Relaxed surfaces of NaBiCl4 (P2/c)

Miller indices refer to the conventional cell with roughly a = 6.5 Å, b = 7.9 Å, c = 7.0 Å, beta = 92.9°. A slab's termination, or an adsorbate's site, needn't be the most stable one. Unless it was free, the lattice is the bulk crystal's, which may come from another functional.

A (100) slab (8 Bi, 32 Cl and 8 Na atoms), relaxed in r2SCAN with the first 20 atoms held:
48
Lattice="6.9702 0 0 0 15.5704 0 0 0 27.4335" pbc="T T F"
Cl 2.831 3.017 12.078
Cl 6.316 4.768 12.078
Cl 2.831 10.802 12.078
Cl 6.316 12.553 12.078
Cl 6.147 0.872 12.159
Cl 2.662 6.913 12.159
Cl 6.147 8.657 12.159
Cl 2.662 14.698 12.159
Na 1.468 1.163 13.717
Na 4.953 6.622 13.717
Na 1.468 8.948 13.717
Na 4.953 14.407 13.717
Cl 3.759 0.872 15.275
Cl 0.274 6.913 15.275
Cl 3.759 8.657 15.275
Cl 0.274 14.698 15.275
Cl 0.105 3.017 15.355
Cl 3.59 4.768 15.355
Cl 0.105 10.802 15.355
Cl 3.59 12.553 15.355
Cl 4.019 1.029 8.889
Cl 0.534 6.756 8.889
Cl 4.032 8.739 8.939
Cl 0.547 14.617 8.939
Cl 0.359 3.019 9.003
Cl 3.844 4.766 9.003
Cl 0.393 10.742 9.052
Cl 3.878 12.613 9.052
Na 1.681 8.683 10.286
Na 5.166 14.672 10.286
Bi 5.021 2.788 10.443
Bi 1.536 4.997 10.443
Bi 5.07 10.414 10.496
Bi 1.585 12.941 10.496
Bi 4.836 2.629 16.937
Bi 1.351 5.156 16.937
Bi 4.886 10.573 16.99
Bi 1.401 12.783 16.99
Na 1.255 0.898 17.147
Na 4.74 6.887 17.147
Cl 2.543 2.957 18.381
Cl 6.028 4.828 18.381
Cl 2.577 10.804 18.431
Cl 6.062 12.552 18.431
Cl 5.874 0.954 18.494
Cl 2.389 6.831 18.494
Cl 5.887 8.814 18.544
Cl 2.402 14.542 18.544

A (100) slab (8 Bi, 32 Cl and 8 Na atoms), relaxed in r2SCAN with the first 26 atoms held:
48
Lattice="6.9702 0 0 0 15.5704 0 0 0 27.4335" pbc="T T F"
Cl 4.019 1.029 7.639
Cl 0.534 6.756 7.639
Cl 4.032 8.739 7.689
Cl 0.547 14.617 7.689
Cl 0.359 3.019 7.753
Cl 3.844 4.766 7.753
Cl 0.393 10.742 7.802
Cl 3.878 12.613 7.802
Na 1.681 8.683 9.036
Na 5.166 14.672 9.036
Bi 5.021 2.788 9.193
Bi 1.536 4.997 9.193
Bi 5.07 10.414 9.246
Bi 1.585 12.941 9.246
Cl 2.831 3.017 10.828
Cl 6.316 4.768 10.828
Cl 2.831 10.802 10.828
Cl 6.316 12.553 10.828
Cl 6.147 0.872 10.909
Cl 2.662 6.913 10.909
Cl 6.147 8.657 10.909
Cl 2.662 14.698 10.909
Na 1.468 1.163 12.467
Na 4.953 6.622 12.467
Na 1.468 8.948 12.467
Na 4.953 14.407 12.467
Cl 0.098 10.751 14
Cl 3.583 12.605 14
Cl 3.77 8.618 14.096
Cl 0.285 14.738 14.096
Cl 3.589 0.883 14.243
Cl 0.104 6.902 14.243
Cl 0.155 2.82 14.278
Cl 3.641 4.965 14.278
Bi 4.875 10.596 15.674
Bi 1.39 12.76 15.674
Bi 4.798 2.649 15.787
Bi 1.313 5.136 15.787
Na 1.228 0.885 16.069
Na 4.713 6.9 16.069
Cl 2.567 10.751 17.095
Cl 6.052 12.604 17.095
Cl 2.553 2.991 17.276
Cl 6.038 4.794 17.276
Cl 5.857 8.924 17.321
Cl 2.372 14.431 17.321
Cl 5.781 0.967 17.356
Cl 2.296 6.818 17.356

A (100) slab with N2 added as an adsorbate (8 Bi, 32 Cl, 2 N and 8 Na atoms), relaxed in r2SCAN with the first 26 atoms held:
50
Lattice="6.9702 0 0 0 15.5704 0 0 0 27.4335" pbc="T T F"
Cl 4.019 1.029 7.639
Cl 0.534 6.756 7.639
Cl 4.032 8.739 7.689
Cl 0.547 14.617 7.689
Cl 0.359 3.019 7.753
Cl 3.844 4.766 7.753
Cl 0.393 10.742 7.802
Cl 3.878 12.613 7.802
Na 1.681 8.683 9.036
Na 5.166 14.672 9.036
Bi 5.021 2.788 9.193
Bi 1.536 4.997 9.193
Bi 5.07 10.414 9.246
Bi 1.585 12.941 9.246
Cl 2.831 3.017 10.828
Cl 6.316 4.768 10.828
Cl 2.831 10.802 10.828
Cl 6.316 12.553 10.828
Cl 6.147 0.872 10.909
Cl 2.662 6.913 10.909
Cl 6.147 8.657 10.909
Cl 2.662 14.698 10.909
Na 1.468 1.163 12.467
Na 4.953 6.622 12.467
Na 1.468 8.948 12.467
Na 4.953 14.407 12.467
Cl 0.096 10.756 13.996
Cl 3.579 12.605 13.997
Cl 3.769 8.616 14.103
Cl 0.285 14.738 14.098
Cl 3.588 0.881 14.242
Cl 0.103 6.904 14.248
Cl 0.158 2.819 14.276
Cl 3.645 4.97 14.284
Bi 4.871 10.6 15.67
Bi 1.385 12.761 15.676
Bi 4.799 2.647 15.786
Bi 1.312 5.135 15.787
Na 1.231 0.885 16.069
Na 4.71 6.902 16.089
Cl 2.57 10.751 17.095
Cl 6.051 12.609 17.094
Cl 2.555 2.988 17.275
Cl 6.041 4.788 17.276
Cl 5.864 8.934 17.317
Cl 2.37 14.43 17.323
Cl 5.783 0.965 17.354
Cl 2.288 6.812 17.368
N 6.128 6.976 20.335
N 0.066 7.385 20.785
